Relaxed structures: R-3m KLaTe2(11-20) on Fd-3m Si(111)

2 cells of KLaTe2(11-20) on 11 of Si(111), with [2-201] along [2-31]; the film is strained by +4.4% and +2.4% in the plane and −2.0% along its normal. The learned potential PET-MAD placed the film on the substrate, for up to three pairs of terminations. DFT then relaxed up to 6 Å on each side of the interface, with the rest of the substrate held and the rest of the film rigid, and the same atoms of each slab alone.

The interface (11 H, 16 K, 16 La, 176 Si and 32 Te atoms), relaxed in r2SCAN+rVV10:
251
Lattice="-1.9202 9.9774 0 -13.441 -3.3258 0 0 0 56" pbc="T T F"
H -13.43 -3.32 6.653
H -11.509 0.006 6.653
H -7.669 0.006 6.653
H -3.829 0.006 6.653
H -13.43 3.332 6.653
H -9.589 3.332 6.653
H -5.749 3.332 6.653
H -1.909 3.332 6.653
H -11.509 6.657 6.653
H -7.669 6.657 6.653
H -3.829 6.657 6.653
Si -13.432 -3.322 8.146
Si -11.512 0.004 8.146
Si -7.672 0.004 8.146
Si -3.832 0.004 8.146
Si -13.432 3.33 8.146
Si -9.592 3.33 8.146
Si -5.752 3.33 8.146
Si -1.911 3.33 8.146
Si -11.512 6.656 8.146
Si -7.672 6.656 8.146
Si -3.832 6.656 8.146
Si -11.513 -2.215 8.903
Si -13.433 1.111 8.903
Si -9.593 1.111 8.903
Si -5.753 1.111 8.903
Si -1.913 1.111 8.903
Si -11.513 4.437 8.903
Si -7.673 4.437 8.903
Si -3.833 4.437 8.903
Si -9.593 7.763 8.903
Si -5.753 7.763 8.903
Si -1.913 7.763 8.903
Si -11.512 -2.214 11.252
Si -13.432 1.112 11.252
Si -9.591 1.112 11.252
Si -5.751 1.112 11.252
Si -1.911 1.112 11.252
Si -11.512 4.438 11.252
Si -7.671 4.438 11.252
Si -3.831 4.438 11.252
Si -9.591 7.764 11.252
Si -5.751 7.764 11.252
Si -1.911 7.764 11.252
Si -13.431 -1.106 12.031
Si -9.591 -1.106 12.031
Si -5.751 -1.106 12.031
Si -11.511 2.22 12.031
Si -7.671 2.22 12.031
Si -3.831 2.22 12.031
Si -13.431 5.546 12.031
Si -9.591 5.546 12.031
Si -5.751 5.546 12.031
Si -1.911 5.546 12.031
Si -3.831 8.872 12.031
Si -13.441 -1.109 14.378
Si -9.601 -1.109 14.378
Si -5.76 -1.109 14.378
Si -11.521 2.217 14.378
Si -7.681 2.217 14.378
Si -3.84 2.217 14.378
Si -13.441 5.543 14.378
Si -9.601 5.543 14.378
Si -5.76 5.543 14.378
Si -1.92 5.543 14.378
Si -3.84 8.869 14.378
Si -11.521 0 15.162
Si -7.681 0 15.162
Si -3.84 0 15.162
Si 0 0 15.162
Si -13.441 3.326 15.162
Si -9.601 3.326 15.162
Si -5.76 3.326 15.162
Si -1.92 3.326 15.162
Si -11.521 6.652 15.162
Si -7.681 6.652 15.162
Si -3.84 6.652 15.162
Si -11.521 0 17.514
Si -7.681 0 17.514
Si -3.84 0 17.514
Si 0 0 17.514
Si -13.441 3.326 17.514
Si -9.601 3.326 17.514
Si -5.76 3.326 17.514
Si -1.92 3.326 17.514
Si -11.521 6.652 17.514
Si -7.681 6.652 17.514
Si -3.84 6.652 17.514
Si -11.521 -2.217 18.297
Si -13.441 1.109 18.297
Si -9.601 1.109 18.297
Si -5.76 1.109 18.297
Si -1.92 1.109 18.297
Si -11.521 4.434 18.297
Si -7.681 4.434 18.297
Si -3.84 4.434 18.297
Si -9.601 7.76 18.297
Si -5.76 7.76 18.297
Si -1.92 7.76 18.297
Si -11.521 -2.217 20.649
Si -13.441 1.109 20.649
Si -9.601 1.109 20.649
Si -5.76 1.109 20.649
Si -1.92 1.109 20.649
Si -11.521 4.434 20.649
Si -7.681 4.434 20.649
Si -3.84 4.434 20.649
Si -9.601 7.76 20.649
Si -5.76 7.76 20.649
Si -1.92 7.76 20.649
Si -13.441 -1.109 21.433
Si -9.601 -1.109 21.433
Si -5.76 -1.109 21.433
Si -11.521 2.217 21.433
Si -7.681 2.217 21.433
Si -3.84 2.217 21.433
Si -13.441 5.543 21.433
Si -9.601 5.543 21.433
Si -5.76 5.543 21.433
Si -1.92 5.543 21.433
Si -3.84 8.869 21.433
Si -13.441 -1.109 23.785
Si -9.601 -1.109 23.785
Si -5.76 -1.109 23.785
Si -11.521 2.217 23.785
Si -7.681 2.217 23.785
Si -3.84 2.217 23.785
Si -13.441 5.543 23.785
Si -9.601 5.543 23.785
Si -5.76 5.543 23.785
Si -1.92 5.543 23.785
Si -3.84 8.869 23.785
Si -11.521 0 24.569
Si -7.681 0 24.569
Si -3.84 0 24.569
Si 0 0 24.569
Si -13.441 3.326 24.569
Si -9.601 3.326 24.569
Si -5.76 3.326 24.569
Si -1.92 3.326 24.569
Si -11.521 6.652 24.569
Si -7.681 6.652 24.569
Si -3.84 6.652 24.569
Si -7.681 -0.038 26.937
Si -3.812 0.013 26.912
Si -13.477 3.327 26.93
Si -9.6 3.307 26.925
Si -5.747 3.292 26.897
Si -1.92 3.334 26.91
Si -11.545 6.643 26.903
Si -7.645 6.637 26.924
Si -3.823 6.638 26.924
Si -11.528 0.013 26.958
Si -0.015 0.003 26.958
Si -11.542 4.424 27.648
Si -7.655 4.403 27.649
Si -11.52 -2.21 27.733
Si -13.462 1.124 27.744
Si -5.752 1.062 27.681
Si -1.928 1.147 27.739
Si -3.847 4.415 27.684
Si -9.597 7.693 27.677
Si -5.725 7.786 27.69
Si -9.586 1.093 27.754
Si -1.941 7.761 27.783
Si -7.579 4.388 29.968
Si -3.949 4.393 30.016
Si -11.592 4.456 29.985
Si -11.594 -2.252 30.092
Si -13.493 1.08 30.137
Si -9.501 1.116 30.149
Si -5.726 1.236 30.065
Si -1.966 1.296 30.088
Si -9.614 7.649 30.053
Si -5.677 7.843 30.072
Si -5.775 -1.048 30.218
Si -1.915 7.8 30.178
Si -11.505 2.211 30.558
Si -9.565 5.358 30.713
Si -9.569 -1.164 30.827
Si -2.065 5.51 30.85
Si -5.764 5.664 30.823
Si -3.8 9.08 30.869
Si -13.478 -1.072 31.027
Si -7.61 2.234 31.001
Si -13.42 5.513 31.034
Si -3.889 2.279 31.108
La -6.092 3.951 33.131
Te -9.521 4.272 33.065
La -11.972 -2.426 33.287
Te -8.919 -1.368 33.326
K -5.165 -0.644 33.385
Te -1.677 -0.289 33.39
K -12.911 2.884 33.437
Te -2.736 5.215 33.358
La -2.305 2.599 35.245
K -9.133 1.242 35.442
Te -6.718 6.432 35.385
Te -12.587 -0.085 35.483
La -9.948 6.127 35.538
Te -5.5 2.016 35.603
Te -13.161 5.448 35.636
K -3.24 7.564 35.808
La -11.91 -2.287 37.772
Te -8.664 -1.718 37.771
K -5.191 -0.622 37.769
Te -1.716 0.474 37.77
K -12.872 2.704 37.769
Te -9.397 3.8 37.77
La -6.15 4.365 37.772
Te -2.904 4.933 37.771
Te -12.505 -0.055 40.07
K -9.031 1.041 40.068
Te -5.557 2.137 40.069
La -2.309 2.702 40.07
Te -13.237 5.463 40.069
La -9.99 6.028 40.07
Te -6.744 6.596 40.07
K -3.271 7.693 40.068
La -11.91 -2.287 42.369
Te -8.664 -1.718 42.368
K -5.191 -0.622 42.366
Te -1.716 0.474 42.367
K -12.872 2.704 42.366
Te -9.397 3.8 42.367
La -6.15 4.365 42.369
Te -2.904 4.933 42.368
Te -12.505 -0.055 44.667
K -9.031 1.041 44.665
Te -5.557 2.137 44.666
La -2.309 2.702 44.668
Te -13.237 5.463 44.666
La -9.99 6.028 44.668
Te -6.744 6.596 44.667
K -3.271 7.693 44.665
Te -8.674 -1.661 46.964
K -5.194 -0.62 47.025
Te -1.71 0.424 46.97
K -12.874 2.706 47.025
Te -9.39 3.75 46.97
Te -2.914 4.991 46.964
La -11.908 -2.286 47.14
La -6.147 4.366 47.14
La -2.308 2.708 48.968
La -9.988 6.034 48.968
K -9.024 1.036 49.226
K -3.263 7.688 49.226
Te -12.706 -0.045 49.29
Te -5.35 2.144 49.303
Te -13.031 5.47 49.303
Te -6.946 6.606 49.29

The strained slab of R-3m KLaTe2(11-20) alone (16 K, 16 La and 32 Te atoms), relaxed in r2SCAN+rVV10:
64
Lattice="-1.9202 9.9774 0 -13.441 -3.3258 0 0 0 30.24" pbc="T T F"
Te -8.857 -1.758 7.063
K -5.183 -0.647 7.099
Te -1.514 0.477 7.059
K -12.863 2.679 7.099
Te -9.195 3.803 7.059
Te -3.096 4.894 7.063
La -11.905 -2.306 7.37
La -6.145 4.346 7.37
La -2.306 2.682 9.225
La -9.986 6.008 9.225
K -9.027 1.019 9.301
K -3.266 7.671 9.301
Te -12.498 -0.013 9.379
Te -5.555 2.05 9.376
Te -13.236 5.376 9.376
Te -6.737 6.638 9.379
La -11.907 -2.31 11.673
Te -8.661 -1.741 11.673
K -5.188 -0.645 11.671
Te -1.714 0.451 11.672
K -12.869 2.681 11.671
Te -9.394 3.777 11.672
La -6.147 4.342 11.673
Te -2.901 4.91 11.673
Te -12.502 -0.079 13.971
K -9.029 1.018 13.969
Te -5.554 2.114 13.97
La -2.307 2.679 13.972
Te -13.234 5.439 13.97
La -9.987 6.005 13.972
Te -6.741 6.573 13.971
K -3.268 7.67 13.969
La -11.907 -2.31 16.271
Te -8.661 -1.741 16.27
K -5.188 -0.645 16.268
Te -1.714 0.451 16.269
K -12.869 2.681 16.268
Te -9.394 3.777 16.269
La -6.147 4.342 16.271
Te -2.901 4.91 16.27
Te -12.502 -0.079 18.569
K -9.029 1.018 18.567
Te -5.554 2.114 18.568
La -2.307 2.679 18.57
Te -13.234 5.439 18.568
La -9.987 6.005 18.57
Te -6.741 6.573 18.569
K -3.268 7.67 18.567
Te -8.671 -1.684 20.866
K -5.191 -0.643 20.927
Te -1.707 0.401 20.872
K -12.871 2.683 20.927
Te -9.388 3.727 20.872
Te -2.911 4.968 20.866
La -11.905 -2.309 21.042
La -6.144 4.343 21.042
La -2.305 2.685 22.869
La -9.986 6.011 22.869
K -9.021 1.013 23.128
K -3.26 7.665 23.128
Te -12.703 -0.068 23.191
Te -5.347 2.121 23.205
Te -13.028 5.447 23.205
Te -6.943 6.583 23.191
